Relaxed structures: amorphous Ni52Fe36P12

A learned potential made each cell by melting and quenching, and DFT then relaxed it at 0 K.

A cell of the glass, with its volume free (36 Fe, 52 Ni and 12 P atoms), relaxed in r2SCAN:
100
Lattice="10.435 0 0 0 10.435 0 0 0 10.435" pbc="T T T"
Ni 2.784 0.22 0.227
Fe 7.284 0.803 0.25
Ni 5.231 2.281 0.259
Ni 3.949 6.22 0.386
Fe 2.392 2.644 0.469
Ni 8.071 3.67 0.495
Ni 1.482 6.898 0.458
Fe 7.485 8.8 0.611
Ni 9.696 5.515 0.75
Ni 9.699 7.976 0.735
Ni 3.333 8.501 0.884
P 9.277 1.88 1.136
Ni 0.841 1.104 1.46
Ni 7.589 6.401 1.478
Ni 1.4 4.767 1.725
Ni 5.407 0.216 1.763
Fe 5.448 8.166 1.808
Fe 1.18 9.14 1.778
Fe 3.899 4.068 1.864
P 5.418 5.913 1.958
Ni 9.223 10.193 1.96
Ni 3.427 1.488 2.209
Ni 9.601 3.737 2.378
Ni 7.484 1.727 2.472
Ni 6.601 4.213 2.467
Fe 2.854 6.616 2.473
P 5.381 2.4 2.617
Fe 0.13 6.798 2.602
P 7.213 9.957 2.683
Ni 1.585 2.818 2.96
Fe 3.457 9.655 2.954
Fe 8.496 8.04 3.101
Ni 9.883 1.62 3.517
Ni 8.608 5.515 3.675
Ni 6.483 6.851 3.706
Ni 1.653 0.493 3.756
Fe 10.335 9.307 3.933
Ni 4.569 5.505 3.99
P 1.667 7.837 3.959
Ni 5.744 9.212 4.045
P 2.83 4.211 4.089
Fe 0.531 4.84 4.056
Ni 7.661 3.188 4.287
Ni 3.818 7.819 4.359
Fe 5.853 1.123 4.478
Ni 8.168 0.089 4.6
Ni 3.35 1.899 4.627
Fe 5.253 3.427 5.038
Fe 10.35 6.94 5.198
Fe 0.982 2.816 5.291
Ni 2.377 6.067 5.327
P 8.015 7.112 5.312
P 8.98 2.067 5.492
Fe 6.852 5.117 5.543
Ni 0.074 0.542 5.629
Fe 3.937 10.002 5.557
Ni 9.206 4.257 5.755
Fe 5.654 7.607 5.808
Fe 1.681 9.226 5.792
Ni 3.062 3.691 6.275
Fe 9.223 8.882 6.262
Ni 6.385 10.097 6.417
Ni 4.625 5.587 6.463
Fe 4.603 1.555 6.671
Ni 0.739 4.926 6.746
Ni 2.108 1.297 6.817
Fe 7.22 2.89 6.799
Ni 3.448 7.786 6.766
Ni 8.516 0.652 7.105
Ni 9.077 6.256 7.152
Ni 10.265 2.513 7.393
Fe 1.047 7.533 7.443
Ni 7.276 7.754 7.45
Ni 0.359 10.017 7.718
Fe 5.069 3.566 7.798
P 5.215 8.881 7.807
Ni 6.808 5.332 7.952
Ni 2.678 5.662 8.003
Fe 2.894 9.918 8.093
Fe 1.872 3.316 8.282
Fe 8.996 4.234 8.428
Ni 6.185 1.252 8.459
P 4.795 5.845 8.693
Ni 9.488 8.203 8.721
Fe 7.464 9.669 8.767
Ni 3.661 1.695 8.906
Ni 0.203 5.895 9.002
Fe 3.315 7.823 9.102
Fe 8.827 1.776 9.163
P 6.864 3.181 9.223
Fe 1.059 1.209 9.259
Fe 8.177 6.5 9.592
Ni 5.87 7.561 9.597
Ni 3.819 4.076 9.728
Ni 1.257 8.922 9.687
Fe 4.966 10.015 9.88
P 1.879 4.945 10.053
Fe 9.676 10.175 10.076
Fe 0.123 3.365 10.243
Ni 6.048 4.944 10.394

A cell of the glass, with its volume free (36 Fe, 52 Ni and 12 P atoms), relaxed in r2SCAN:
100
Lattice="10.4378 0 0 0 10.4378 0 0 0 10.4378" pbc="T T T"
Ni 9.981 1.636 0.112
Fe 5.436 8.341 0.093
Fe 1.189 7.756 0.176
Ni 1.805 5.269 0.325
P 7.044 3.646 0.384
Fe 3.176 9.342 0.423
Fe 7.307 1.127 0.461
Ni 7.684 7.308 0.526
Ni 3.709 6.876 0.812
Fe 10.271 3.946 0.923
Ni 5.902 5.564 0.859
Fe 1.049 10.361 0.902
P 3.581 1.259 1.034
Ni 1.959 2.659 1.02
Ni 8.295 5.179 1.417
Ni 7.509 9.375 1.504
Fe 5.607 2.487 1.664
Ni 3.743 4.373 1.771
Fe 9.719 8.432 1.8
Fe 5.252 10.167 1.808
P 9.162 0.474 1.888
Ni 8.313 2.745 1.98
Fe 0.152 6.301 2.297
P 2.569 6.209 2.497
Ni 6.21 7.507 2.497
Fe 1.667 8.419 2.501
Fe 0.373 2.124 2.607
Ni 2.735 0.22 2.722
Ni 3.969 8.374 2.728
Ni 7.12 0.845 2.912
Ni 1.379 4.416 2.869
Fe 6.653 5.115 3.176
Fe 9.331 4.236 3.45
Ni 8.478 6.709 3.354
Ni 0.222 10.248 3.373
P 4.715 3.642 3.622
Ni 4.892 1.269 3.72
Ni 2.723 2.614 3.684
Ni 4.436 6.021 3.709
Fe 8.131 9.02 3.804
Ni 5.809 9.424 3.975
Fe 9.03 1.586 4.193
Ni 10.4 8.024 4.264
Fe 6.985 2.975 4.422
Ni 2.186 6.867 4.567
Ni 2.115 9.331 4.722
P 0.894 3.426 4.75
P 2.998 0.845 4.917
Fe 0.021 5.769 5.043
Fe 6.438 7.16 4.979
Ni 4.265 8.089 5.045
Ni 8.029 5.315 5.249
Ni 6.906 0.647 5.264
Ni 0.84 1.324 5.329
Fe 5.606 4.717 5.502
Ni 9.379 10.073 5.487
Ni 4.307 2.608 5.646
Fe 2.809 4.607 5.573
Fe 9.34 3.412 5.859
Ni 4.598 10.291 6.028
Ni 8.843 7.525 6.145
P 7.282 9.108 6.115
Fe 0.637 8.843 6.527
Fe 4.151 6.29 6.593
P 6.166 2.152 6.679
Ni 8.477 1.518 6.841
Ni 1.548 6.476 6.902
Ni 2.935 8.399 6.856
Ni 2.35 0.232 6.992
Ni 0.763 4.149 6.983
Ni 7.399 3.868 7.068
Ni 6.736 6.124 7.147
Ni 2.428 2.579 7.222
Fe 5.475 8.259 7.367
Fe 9.199 5.527 7.504
Fe 6.401 0.087 7.737
Ni 8.9 9.579 7.722
Fe 0.331 1.256 7.863
Ni 4.428 1.595 7.915
Fe 5.072 4.136 7.854
Ni 2.844 4.794 8.276
Ni 10.305 7.61 8.383
Fe 7.907 7.482 8.648
Ni 3.965 9.64 8.577
Fe 9.243 3.34 8.675
P 0.8 5.525 8.792
Ni 6.726 2.464 8.943
Fe 3.086 7.313 8.912
Ni 1.492 9.378 8.867
P 8.56 0.952 8.972
Ni 5.376 6.454 9.029
Ni 1.131 3.236 9.279
Ni 7.554 5.123 9.323
Fe 2.364 1.111 9.363
Ni 7.17 9.487 9.579
Fe 5.153 0.627 9.963
Ni 3.983 2.92 9.951
P 4.068 5.062 10.08
Fe 9.568 9.341 10.057
Fe 9.688 6.328 10.322

A cell of the glass, with its volume free (36 Fe, 52 Ni and 12 P atoms), relaxed in r2SCAN:
100
Lattice="10.4107 0 0 0 10.4107 0 0 0 10.4107" pbc="T T T"
Fe 8.412 5.201 0.012
Ni 4.797 6.44 0.237
P 6.009 8.28 0.209
Ni 5.309 1.644 0.695
Fe 3.108 2.777 0.707
Fe 7.26 3.088 0.832
Fe 9.591 8.996 0.75
Fe 3.294 0.113 0.919
Ni 9.889 2.027 0.905
Fe 7.595 0.401 1.005
Fe 0.825 4.015 1.135
Fe 7.927 7.354 1.121
Fe 10.168 6.359 1.429
Ni 3.385 8.144 1.367
Ni 6.686 5.244 1.705
Ni 1.251 9.361 1.69
Ni 5.375 9.828 1.757
Ni 2.346 5.799 1.866
Ni 1.593 1.271 2.146
Ni 9.075 4.181 2.231
Ni 5.033 3.61 2.267
P 4.478 5.707 2.3
Ni 5.822 7.481 2.353
P 8.457 2.07 2.547
Ni 9.625 0.204 2.605
Ni 3.95 1.486 2.683
Ni 2.426 3.46 2.842
P 1.667 7.573 2.809
Fe 7.657 9.179 2.881
Fe 6.339 1.401 3.048
Fe 9.883 8.09 3.153
Ni 8.253 6.175 3.296
Fe 3.025 9.776 3.413
Fe 0.216 2.599 3.483
Ni 0.543 5.465 3.638
Ni 3.764 7.444 3.733
Fe 7.169 3.723 3.818
P 5.408 9.072 3.816
Ni 3.147 5.181 4.171
Ni 0.8 10.259 4.202
Fe 5.56 5.568 4.346
Ni 2.451 1.686 4.549
Fe 4.586 3.045 4.475
Fe 8.585 1.352 4.695
Ni 4.659 0.551 4.803
Fe 7.193 7.752 4.874
Fe 9.381 4.062 5.001
Ni 1.579 7.897 4.985
Ni 9.05 9.314 4.971
Ni 1.491 3.742 5.243
Ni 6.844 10.153 5.2
Fe 9.602 6.821 5.336
P 6.443 1.991 5.431
P 7.629 5.487 5.419
Ni 0.207 1.703 5.732
P 1.562 5.846 5.763
Ni 4.744 8.516 5.776
Fe 2.615 10.164 5.814
Ni 3.67 6.544 6.154
Fe 3.775 4.234 6.291
Ni 6.221 4.019 6.38
Fe 0.371 9.457 6.495
Fe 4.3 1.894 6.739
Ni 6.251 6.556 6.768
Fe 8.372 2.662 6.899
Fe 8.615 0.088 7.092
Ni 2.085 2.229 7.121
Fe 0.149 3.825 7.237
Ni 8.711 8.055 7.241
Ni 6.369 0.901 7.336
Fe 6.522 8.918 7.302
Ni 0.408 6.874 7.422
Ni 2.46 8.229 7.353
Ni 4.301 10.009 7.513
Fe 8.631 5.395 7.628
Ni 2.187 5.21 7.796
P 1.955 0.102 7.991
Ni 0.001 1.337 8.1
Ni 4.767 5.488 8.28
Ni 3.723 3.427 8.547
Ni 4.88 7.934 8.651
Ni 6.979 4.007 8.766
Fe 0.186 9.09 8.829
P 5.537 2.253 8.973
Ni 6.97 6.681 9.096
P 3.05 6.883 9.072
Ni 3.483 1.176 9.194
Ni 7.657 1.56 9.165
Fe 1.446 3.007 9.324
Fe 9.298 3.31 9.314
Fe 0.321 5.283 9.418
Ni 9.362 7.171 9.44
Fe 7.836 9.153 9.363
Ni 2.849 9.155 9.532
Fe 5.638 10.232 9.569
P 9.409 0.476 9.818
Ni 2.733 5.006 10.125
Ni 1.211 0.623 10.186
Ni 5.164 4.083 10.339
Ni 1.333 7.414 10.363

A cell of the glass, with its volume free (36 Fe, 52 Ni and 12 P atoms), relaxed in r2SCAN:
100
Lattice="10.4194 0 0 0 10.4194 0 0 0 10.4194" pbc="T T T"
Fe 1.96 5.242 0.135
Ni 8.691 7.078 0.078
P 3.167 0.758 0.215
Fe 4.85 7.954 0.242
Fe 2.934 3.017 0.346
Ni 2.49 7.587 0.35
Fe 7.947 0.452 0.383
P 7.06 8.505 0.41
Fe 6.675 2.55 0.634
Ni 7.609 4.929 0.658
Ni 10.273 1.122 0.823
Ni 9.985 5.102 0.776
Ni 1.453 9.61 0.933
Ni 5.356 4.358 1.362
Fe 0.836 3.322 1.455
Fe 0.291 7.448 1.476
Ni 8.875 8.896 1.58
Ni 4.569 1.7 1.744
Fe 8.714 2.919 1.773
Ni 6.327 6.679 1.795
Fe 3.776 9.529 1.77
Ni 3.777 6.361 1.9
Fe 2.121 1.289 2.305
Ni 6.42 9.412 2.343
P 6.64 1.304 2.533
Fe 3.358 4.014 2.488
Ni 1.4 5.549 2.461
Ni 8.726 6.533 2.466
Ni 8.589 0.435 2.697
Fe 0.447 9.926 2.925
Ni 7.352 4.593 3.042
Fe 2.112 7.971 2.988
Ni 10.371 1.952 3.176
Fe 9.827 4.601 3.461
Fe 4.454 8.071 3.534
Fe 5.203 5.468 3.627
Ni 5.578 2.991 3.658
Ni 5.079 0.482 3.861
P 3.55 2.067 3.944
Fe 8.892 8.563 3.901
Fe 1.625 3.454 3.953
Ni 7.999 2.297 4.125
Ni 2.97 5.981 4.169
Ni 0.218 6.825 4.216
Ni 2.903 9.951 4.234
P 6.529 8.305 4.285
P 9.515 0.497 4.7
Fe 7.764 6.428 4.709
Ni 7.309 10.324 4.82
Fe 1.391 1.096 5.058
Fe 0.759 9.067 5.129
P 8.099 4.149 5.178
Ni 3.754 3.902 5.301
Fe 10.129 2.936 5.396
Ni 1.273 5.03 5.631
Ni 5.241 6.899 5.607
Ni 2.912 7.929 5.613
Ni 6.049 4.526 5.658
Fe 6.15 1.931 5.832
Fe 4.86 9.451 5.843
Ni 3.755 1.314 5.979
P 9.393 7.725 5.988
Fe 9.51 5.418 6.393
P 3.139 5.865 6.437
Ni 7.232 8.315 6.427
Ni 8.615 1.328 6.555
Fe 1.952 3.007 6.699
Fe 0.956 7.186 6.947
Ni 2.401 9.908 6.965
P 6.97 10.394 7.026
Ni 7.234 6.029 7.175
Ni 7.635 3.573 7.314
P 0.672 1.24 7.364
Ni 4.934 3.047 7.445
Ni 10.291 9.564 7.416
Fe 9.927 3.303 7.675
Fe 5.011 5.608 7.721
Fe 4.95 0.362 7.927
Ni 5.193 8.181 8.027
Ni 1.014 5.023 8.114
Ni 8.943 7.516 8.097
Fe 2.974 1.645 8.325
Ni 2.95 6.938 8.426
Ni 6.982 1.617 8.638
Fe 3.179 4.208 8.581
P 1.453 8.623 8.76
Ni 7.473 9.318 8.826
Fe 9.332 0.974 8.895
Fe 8.844 5.262 8.932
Fe 6.286 4.181 9.213
Ni 1.275 0.351 9.31
Ni 3.425 9.432 9.325
Ni 6.596 6.66 9.429
Ni 0.931 2.825 9.467
Ni 0.43 6.838 9.495
Ni 4.83 2.254 9.681
Ni 8.772 3.061 9.852
Ni 9.895 9.159 9.857
Ni 4.369 5.629 10.074
Fe 5.573 10.398 10.411
